Relaxed surfaces of PbUO4 (Pbcm)

Miller indices refer to the conventional cell with roughly a = 5.6 Å, b = 8.0 Å, c = 8.2 Å. A slab's termination, or an adsorbate's site, needn't be the most stable one. Unless it was free, the lattice is the bulk crystal's, which may come from another functional.

A (100) slab with CO added as an adsorbate (1 C, 33 O, 8 Pb and 8 U atoms), relaxed in r2SCAN with the first 26 atoms held:
50
Lattice="7.9792 0 0 0 8.2477 0 0 0 26.5324" pbc="T T F"
Pb 5.712 2.062 6.72
Pb 6.257 6.186 6.72
O 7.269 0.599 7.529
O 7.269 3.525 7.529
O 4.699 4.723 7.529
O 4.699 7.648 7.529
O 1.995 0 8.507
O 1.995 4.124 8.507
O 4.452 2.062 8.555
O 7.517 6.186 8.555
U 0.019 0.02 9.236
U 0.019 4.104 9.236
U 3.97 4.144 9.236
U 3.97 8.228 9.236
O 0.25 2.062 10.035
O 3.74 6.186 10.035
O 5.984 0 10.082
O 5.984 4.124 10.082
O 3.322 0.644 10.903
O 3.322 3.48 10.903
O 0.667 4.767 10.903
O 0.667 7.604 10.903
Pb 1.651 2.062 12.034
Pb 5.64 2.062 11.998
Pb 2.339 6.186 12.034
Pb 6.328 6.186 11.998
O 7.313 0.645 13.126
O 7.313 3.479 13.126
O 4.658 4.766 13.131
O 4.658 7.606 13.13
O 1.997 0.006 13.949
O 1.997 4.119 13.949
O 4.247 2.062 14.007
O 7.736 6.186 13.991
U 4.011 0.018 14.799
U 4.01 4.107 14.799
U 7.962 4.143 14.792
U 7.963 8.229 14.792
O 0.462 2.062 15.478
O 5.989 4.135 15.528
O 3.525 6.186 15.471
O 5.99 8.237 15.528
O 3.281 0.597 16.506
O 3.279 3.529 16.507
O 0.705 4.727 16.5
O 0.707 7.647 16.5
Pb 1.724 2.061 17.313
Pb 2.27 6.185 17.325
O 5.904 6.184 18.283
C 6.973 6.184 18.637

A (100) slab with CO added as an adsorbate (1 C, 33 O, 8 Pb and 8 U atoms), relaxed in r2SCAN with the first 26 atoms held:
50
Lattice="7.9792 0 0 0 8.2477 0 0 0 26.5324" pbc="T T F"
Pb 5.712 2.062 6.72
Pb 6.257 6.186 6.72
O 7.269 0.599 7.529
O 7.269 3.525 7.529
O 4.699 4.723 7.529
O 4.699 7.648 7.529
O 1.995 0 8.507
O 1.995 4.124 8.507
O 4.452 2.062 8.555
O 7.517 6.186 8.555
U 0.019 0.02 9.236
U 0.019 4.104 9.236
U 3.97 4.144 9.236
U 3.97 8.228 9.236
O 0.25 2.062 10.035
O 3.74 6.186 10.035
O 5.984 0 10.082
O 5.984 4.124 10.082
O 3.322 0.644 10.903
O 3.322 3.48 10.903
O 0.667 4.767 10.903
O 0.667 7.604 10.903
Pb 1.651 2.062 12.034
Pb 5.64 2.062 11.998
Pb 2.339 6.186 12.034
Pb 6.328 6.186 11.998
O 7.338 3.506 13.085
O 4.675 4.747 13.133
O 7.207 0.668 13.244
O 4.683 7.581 13.245
O 1.979 8.191 13.773
O 4.197 2.042 13.998
O 2.016 4.237 13.964
O 7.637 6.172 14.02
U 3.867 0.027 14.797
U 4.016 4.108 14.802
U 7.966 4.145 14.773
U 0.032 8.219 14.831
O 0.612 2.097 15.303
O 5.987 4.025 15.504
O 3.575 6.201 15.521
O 5.87 0.009 15.925
O 0.869 7.383 16.332
O 3.13 0.704 16.397
O 3.269 3.599 16.532
O 0.686 4.579 16.569
C 6.675 0.688 16.765
Pb 1.566 2.213 17.318
Pb 2.325 5.984 17.365
O 6.387 1.178 17.822

A (100) slab (32 O, 8 Pb and 8 U atoms), relaxed in r2SCAN with the first 26 atoms held:
48
Lattice="7.9792 0 0 0 8.2477 0 0 0 26.5324" pbc="T T F"
Pb 5.712 2.062 6.72
Pb 6.257 6.186 6.72
O 7.269 0.599 7.529
O 7.269 3.525 7.529
O 4.699 4.723 7.529
O 4.699 7.648 7.529
O 1.995 0 8.507
O 1.995 4.124 8.507
O 4.452 2.062 8.555
O 7.517 6.186 8.555
U 0.019 0.02 9.236
U 0.019 4.104 9.236
U 3.97 4.144 9.236
U 3.97 8.228 9.236
O 0.25 2.062 10.035
O 3.74 6.186 10.035
O 5.984 0 10.082
O 5.984 4.124 10.082
O 3.322 0.644 10.903
O 3.322 3.48 10.903
O 0.667 4.767 10.903
O 0.667 7.604 10.903
Pb 1.651 2.062 12.034
Pb 5.64 2.062 11.998
Pb 2.339 6.186 12.034
Pb 6.328 6.186 11.998
O 7.313 0.644 13.129
O 7.312 3.481 13.129
O 4.656 4.767 13.13
O 4.656 7.605 13.13
O 1.996 0.003 13.95
O 4.241 2.062 13.999
O 1.996 4.122 13.95
O 7.733 6.186 13.996
U 4.009 0.02 14.797
U 4.009 4.104 14.797
U 7.961 4.144 14.796
U 7.962 8.228 14.797
O 0.462 2.062 15.479
O 5.985 4.127 15.524
O 3.526 6.186 15.476
O 5.986 8.245 15.524
O 3.281 0.6 16.505
O 3.279 3.526 16.505
O 0.709 4.725 16.502
O 0.712 7.649 16.503
Pb 1.723 2.061 17.313
Pb 2.268 6.185 17.313

A (100) slab (32 O, 8 Pb and 8 U atoms), relaxed in HSE06+D4 with the first 26 atoms held:
48
Lattice="7.9792 0 0 0 8.2477 0 0 0 26.5324" pbc="T T F"
Pb 5.712 2.062 6.72
Pb 6.257 6.186 6.72
O 7.269 0.599 7.529
O 7.269 3.525 7.529
O 4.699 4.723 7.529
O 4.699 7.648 7.529
O 1.995 0 8.507
O 1.995 4.124 8.507
O 4.452 2.062 8.555
O 7.517 6.186 8.555
U 0.019 0.02 9.236
U 0.019 4.104 9.236
U 3.97 4.144 9.236
U 3.97 8.228 9.236
O 0.25 2.062 10.035
O 3.74 6.186 10.035
O 5.984 0 10.082
O 5.984 4.124 10.082
O 3.322 0.644 10.903
O 3.322 3.48 10.903
O 0.667 4.767 10.903
O 0.667 7.604 10.903
Pb 1.651 2.062 12.034
Pb 5.64 2.062 11.998
Pb 2.339 6.186 12.034
Pb 6.328 6.186 11.998
O 7.329 0.632 13.117
O 7.329 3.492 13.117
O 4.639 4.756 13.117
O 4.639 7.616 13.117
O 1.995 0 13.93
O 1.995 4.124 13.93
O 4.233 2.062 13.957
O 7.736 6.186 13.957
U 4.01 0.022 14.754
U 4.01 4.101 14.754
U 7.959 4.146 14.754
U 7.959 8.225 14.754
O 0.469 2.062 15.425
O 3.521 6.186 15.425
O 5.984 0 15.457
O 5.984 4.124 15.457
O 3.299 0.595 16.433
O 3.299 3.529 16.433
O 0.69 4.719 16.433
O 0.69 7.653 16.433
Pb 1.721 2.062 17.227
Pb 2.269 6.186 17.227

A (100) slab with CO added as an adsorbate (1 C, 33 O, 8 Pb and 8 U atoms), relaxed in HSE06+D4 with the first 26 atoms held:
50
Lattice="7.9792 0 0 0 8.2477 0 0 0 26.5324" pbc="T T F"
Pb 5.712 2.062 6.72
Pb 6.257 6.186 6.72
O 7.269 0.599 7.529
O 7.269 3.525 7.529
O 4.699 4.723 7.529
O 4.699 7.648 7.529
O 1.995 0 8.507
O 1.995 4.124 8.507
O 4.452 2.062 8.555
O 7.517 6.186 8.555
U 0.019 0.02 9.236
U 0.019 4.104 9.236
U 3.97 4.144 9.236
U 3.97 8.228 9.236
O 0.25 2.062 10.035
O 3.74 6.186 10.035
O 5.984 0 10.082
O 5.984 4.124 10.082
O 3.322 0.644 10.903
O 3.322 3.48 10.903
O 0.667 4.767 10.903
O 0.667 7.604 10.903
Pb 1.651 2.062 12.034
Pb 5.64 2.062 11.998
Pb 2.339 6.186 12.034
Pb 6.328 6.186 11.998
O 7.328 0.635 13.114
O 7.328 3.489 13.114
O 4.642 4.756 13.119
O 4.642 7.617 13.119
O 1.997 0.004 13.928
O 1.997 4.12 13.928
O 4.243 2.062 13.963
O 7.734 6.186 13.95
U 7.961 4.146 14.748
U 7.962 8.226 14.748
U 4.014 0.021 14.755
U 4.013 4.103 14.755
O 0.467 2.062 15.427
O 3.52 6.186 15.419
O 5.989 4.132 15.462
O 5.99 8.24 15.462
O 3.301 0.594 16.433
O 3.3 3.53 16.433
O 0.689 4.721 16.425
O 0.69 7.651 16.425
Pb 1.72 2.062 17.225
Pb 2.276 6.186 17.234
O 5.719 6.188 18.094
C 6.784 6.186 18.446
